Relaxed structures from a DFT study of AlH(acac) adsorbed on Al/Rh-terminated RhAl(110)

They can include metastable forms and reference structures, such as a clean host or a free molecule. Learned potentials proposed many of the starting structures, and made any amorphous part.

A slab (Al33C5H8O2Rh32), relaxed in rev-vdW-DF2 with the first 32 atoms held:
80
Lattice="10.3569 0 0 -3.4523 9.7646 0 0 0 25" pbc="T T F"
Rh 0.863 1.221 6
Al 3.452 1.221 6
Rh 6.042 1.221 6
Al 8.631 1.221 6
Al 0 3.662 6
Rh 2.589 3.662 6
Al 5.178 3.662 6
Rh 7.768 3.662 6
Rh -0.863 6.103 6
Al 1.726 6.103 6
Rh 4.315 6.103 6
Al 6.905 6.103 6
Al -1.726 8.544 6
Rh 0.863 8.544 6
Al 3.452 8.544 6
Rh 6.042 8.544 6
Al 0 0 8.114
Rh 2.589 0 8.114
Al 5.178 0 8.114
Rh 7.768 0 8.114
Rh -0.863 2.441 8.114
Al 1.726 2.441 8.114
Rh 4.315 2.441 8.114
Al 6.905 2.441 8.114
Al -1.726 4.882 8.114
Rh 0.863 4.882 8.114
Al 3.452 4.882 8.114
Rh 6.042 4.882 8.114
Rh -2.589 7.324 8.114
Al 0 7.324 8.114
Rh 2.589 7.324 8.114
Al 5.179 7.324 8.114
Rh 0.871 1.215 10.184
Rh 6.039 1.223 10.186
Al 8.632 1.22 10.243
Al 5.169 3.649 10.242
Al 0.006 3.659 10.245
Rh 2.593 3.66 10.185
Rh 7.758 3.663 10.182
Rh -0.898 6.13 10.213
Al 1.725 6.104 10.243
Rh 4.319 6.094 10.182
Rh 0.855 8.55 10.184
Al 3.448 8.548 10.245
Rh 6.079 8.52 10.214
Al 3.457 1.227 10.261
Al 6.901 6.098 10.262
Al -1.715 8.559 10.261
Rh 7.769 0.018 12.245
Rh -0.853 2.422 12.247
Rh 0.88 4.889 12.245
Rh 2.568 7.327 12.248
Rh 2.593 0.005 12.267
Rh 4.333 2.466 12.269
Rh 6.059 4.908 12.307
Al 5.192 0.013 12.435
Al 10.345 0.015 12.438
Al 1.733 2.458 12.435
Al -1.676 4.819 12.359
Al 0.018 7.317 12.437
Al 5.103 7.349 12.361
Al 6.913 2.46 12.48
Al 3.467 4.897 12.481
Rh -2.58 7.337 12.456
H -2.401 7.587 14.092
Al 6.848 6.013 14.331
O 7.818 5.033 15.536
O 5.63 6.572 15.577
H 8.168 2.49 16.275
H 3.144 6.055 16.403
C 7.257 4.386 16.508
C 5.242 5.811 16.552
C 5.982 4.707 17.001
C 8.056 3.254 17.064
C 3.932 6.182 17.166
H 9.071 3.603 17.305
H 3.939 7.25 17.43
H 5.577 4.108 17.814
H 7.59 2.802 17.947
H 3.691 5.575 18.045

A slab (Al33C5H8O2Rh32), relaxed in rev-vdW-DF2 with the first 32 atoms held:
80
Lattice="10.3569 0 0 -3.4523 9.7646 0 0 0 25" pbc="T T F"
Rh 0.863 1.221 6
Al 3.452 1.221 6
Rh 6.042 1.221 6
Al 8.631 1.221 6
Al 0 3.662 6
Rh 2.589 3.662 6
Al 5.178 3.662 6
Rh 7.768 3.662 6
Rh -0.863 6.103 6
Al 1.726 6.103 6
Rh 4.315 6.103 6
Al 6.905 6.103 6
Al -1.726 8.544 6
Rh 0.863 8.544 6
Al 3.452 8.544 6
Rh 6.042 8.544 6
Al 0 0 8.114
Rh 2.589 0 8.114
Al 5.178 0 8.114
Rh 7.768 0 8.114
Rh -0.863 2.441 8.114
Al 1.726 2.441 8.114
Rh 4.315 2.441 8.114
Al 6.905 2.441 8.114
Al -1.726 4.882 8.114
Rh 0.863 4.882 8.114
Al 3.452 4.882 8.114
Rh 6.042 4.882 8.114
Rh -2.589 7.324 8.114
Al 0 7.324 8.114
Rh 2.589 7.324 8.114
Al 5.179 7.324 8.114
Rh 0.866 1.219 10.186
Al 3.443 1.208 10.241
Rh 6.032 1.222 10.182
Al 8.636 1.219 10.245
Al -0.002 3.663 10.243
Rh 2.593 3.653 10.182
Rh 7.733 3.689 10.214
Rh -0.871 6.109 10.183
Al 1.721 6.108 10.244
Rh 4.353 6.08 10.213
Rh 0.86 8.547 10.185
Al 3.454 8.544 10.243
Rh 6.05 8.539 10.184
Al 5.175 3.656 10.262
Al 6.916 6.118 10.261
Al -1.722 8.55 10.261
Rh -0.847 2.448 12.246
Rh 0.841 4.885 12.247
Rh 2.59 7.343 12.244
Rh 4.325 9.747 12.248
Rh 2.607 0.025 12.269
Rh 4.333 2.468 12.305
Rh -2.586 7.329 12.267
Al 0.007 0.018 12.435
Al 6.952 2.38 12.365
Al -1.708 4.876 12.438
Al 3.374 4.91 12.355
Al 0.013 7.336 12.434
Al 5.166 7.338 12.438
Al 5.187 0.02 12.48
Al 1.741 2.456 12.479
Rh 6.053 4.895 12.455
H 6.24 5.138 14.092
Al 5.089 3.598 14.329
O 3.818 4.276 15.462
O 5.912 2.619 15.633
H 1.242 3.885 16.041
C 3.299 3.559 16.408
H 6.064 0.092 16.503
C 5.238 2.041 16.578
C 3.943 2.435 16.948
C 1.954 4.004 16.877
H 1.981 5.079 17.109
C 5.931 0.898 17.245
H 6.94 1.208 17.552
H 3.439 1.879 17.737
H 1.598 3.436 17.745
H 5.374 0.512 18.107

A slab (Al33C5H8O2Rh32), relaxed in rev-vdW-DF2 with the first 32 atoms held:
80
Lattice="10.3569 0 0 -3.4523 9.7646 0 0 0 25" pbc="T T F"
Rh 0.863 1.221 6
Al 3.452 1.221 6
Rh 6.042 1.221 6
Al 8.631 1.221 6
Al 0 3.662 6
Rh 2.589 3.662 6
Al 5.178 3.662 6
Rh 7.768 3.662 6
Rh -0.863 6.103 6
Al 1.726 6.103 6
Rh 4.315 6.103 6
Al 6.905 6.103 6
Al -1.726 8.544 6
Rh 0.863 8.544 6
Al 3.452 8.544 6
Rh 6.042 8.544 6
Al 0 0 8.114
Rh 2.589 0 8.114
Al 5.178 0 8.114
Rh 7.768 0 8.114
Rh -0.863 2.441 8.114
Al 1.726 2.441 8.114
Rh 4.315 2.441 8.114
Al 6.905 2.441 8.114
Al -1.726 4.882 8.114
Rh 0.863 4.882 8.114
Al 3.452 4.882 8.114
Rh 6.042 4.882 8.114
Rh -2.589 7.324 8.114
Al 0 7.324 8.114
Rh 2.589 7.324 8.114
Al 5.179 7.324 8.114
Rh 0.86 1.229 10.181
Al 3.454 1.22 10.243
Rh 6.076 1.194 10.214
Al 0.009 3.675 10.241
Rh 2.586 3.663 10.186
Al 5.173 3.664 10.245
Rh 7.777 3.661 10.182
Rh -0.86 6.1 10.185
Rh 4.308 6.109 10.184
Al 6.903 6.103 10.243
Al -1.721 8.54 10.244
Rh 0.872 8.538 10.184
Rh 6.004 8.568 10.214
Al 8.634 1.226 10.262
Al 1.722 6.097 10.261
Al 3.442 8.529 10.261
Rh 4.3 2.434 12.246
Rh 6.032 4.901 12.248
Rh 7.767 7.305 12.244
Rh -0.841 9.762 12.248
Rh 9.477 2.415 12.304
Rh 0.845 4.857 12.269
Rh 2.586 7.319 12.268
Al 5.16 0.006 12.438
Al 6.857 2.503 12.364
Al 3.445 4.865 12.435
Al -0.014 7.311 12.435
Al 5.19 7.309 12.438
Al -3.375 9.738 12.357
Al 1.712 2.427 12.479
Al 8.622 4.863 12.479
Rh 4.305 9.753 12.457
H 4.122 9.511 14.095
Al 8.714 1.292 14.33
O 9.975 0.65 15.493
O 7.863 2.288 15.605
H 2.185 1.083 16.098
C 0.119 1.395 16.428
H 7.689 4.842 16.388
C 8.524 2.902 16.537
C 1.462 0.976 16.926
C -0.539 2.529 16.93
C 7.816 4.062 17.159
H -2.01 9.671 17.183
H 6.805 3.756 17.463
H -0.047 3.111 17.707
H 1.799 1.568 17.784
H 8.361 4.479 18.013

A slab (Al33C5H8O2Rh32), relaxed in rev-vdW-DF2 with the first 32 atoms held:
80
Lattice="10.3569 0 0 -3.4523 9.7646 0 0 0 25" pbc="T T F"
Rh 0.863 1.221 6
Al 3.452 1.221 6
Rh 6.042 1.221 6
Al 8.631 1.221 6
Al 0 3.662 6
Rh 2.589 3.662 6
Al 5.178 3.662 6
Rh 7.768 3.662 6
Rh -0.863 6.103 6
Al 1.726 6.103 6
Rh 4.315 6.103 6
Al 6.905 6.103 6
Al -1.726 8.544 6
Rh 0.863 8.544 6
Al 3.452 8.544 6
Rh 6.042 8.544 6
Al 0 0 8.114
Rh 2.589 0 8.114
Al 5.178 0 8.114
Rh 7.768 0 8.114
Rh -0.863 2.441 8.114
Al 1.726 2.441 8.114
Rh 4.315 2.441 8.114
Al 6.905 2.441 8.114
Al -1.726 4.882 8.114
Rh 0.863 4.882 8.114
Al 3.452 4.882 8.114
Rh 6.042 4.882 8.114
Rh -2.589 7.324 8.114
Al 0 7.324 8.114
Rh 2.589 7.324 8.114
Al 5.179 7.324 8.114
Rh 0.855 1.226 10.184
Al 3.449 1.225 10.246
Rh 6.078 1.197 10.214
Rh 2.587 3.664 10.186
Al 5.18 3.66 10.243
Rh 7.776 3.656 10.183
Rh -0.86 6.101 10.185
Al 1.717 6.09 10.241
Rh 4.306 6.103 10.181
Al 6.911 6.1 10.244
Al -1.727 8.546 10.243
Rh 0.867 8.535 10.182
Rh 6.007 8.572 10.214
Al 8.641 1.236 10.262
Al 0.004 3.667 10.261
Al 3.448 8.539 10.262
Rh 2.569 0.003 12.248
Rh 4.317 2.458 12.246
Rh 6.051 4.862 12.247
Rh -2.572 7.33 12.243
Rh -0.859 2.446 12.268
Rh 0.88 4.907 12.269
Rh 2.608 7.348 12.304
Al 5.105 0.023 12.366
Al 1.74 2.454 12.435
Al 6.892 2.456 12.438
Al -1.719 4.899 12.434
Al 5.231 7.258 12.355
Al -3.436 9.758 12.438
Rh 7.774 0.014 12.457
Al 3.461 4.9 12.479
Al 0.015 7.338 12.479
H 7.936 0.269 14.095
Al 3.425 8.43 14.33
O 4.506 7.461 15.448
O 2.226 8.846 15.644
H 5.025 4.894 15.987
C 4.017 6.71 16.384
H -0.195 8.082 16.506
C 1.919 7.998 16.576
C 4.9 5.594 16.833
C 2.739 6.915 16.929
H 5.903 5.986 17.058
C 0.607 8.238 17.248
H 0.541 9.289 17.564
H 4.497 5.056 17.697
H 2.395 6.238 17.708
H 0.445 7.574 18.104
